Relaxed surfaces of InNb4O6 (P4/mmm)

Miller indices refer to the conventional cell with roughly a = 4.2 Å, c = 8.2 Å. A slab's termination, or an adsorbate's site, needn't be the most stable one. Unless it was free, the lattice is the bulk crystal's, which may come from another functional.

A (001) slab (2 In, 8 Nb and 12 O atoms), relaxed in r2SCAN with the first 11 atoms held:
22
Lattice="4.1557 0 0 0 4.1557 0 0 0 29.4492" pbc="T T F"
O 0 0 11.564
Nb 2.078 0 11.564
Nb 0 2.078 11.564
O 2.078 0 13.662
O 0 2.078 13.662
Nb 2.078 2.078 13.712
In 0 0 15.737
O 2.078 2.078 15.737
O 2.078 0 17.813
O 0 2.078 17.813
Nb 2.078 2.078 17.762
In 0.952 0 6.665
O 1.894 2.078 7.428
Nb 2.124 2.078 9.297
O 2.053 0 9.415
O 4.105 2.078 9.476
O 0 0 19.871
Nb 2.079 0 19.923
Nb 4.154 2.078 19.925
Nb 2.078 2.078 21.89
O 2.077 0 21.994
O 4.155 2.078 21.996
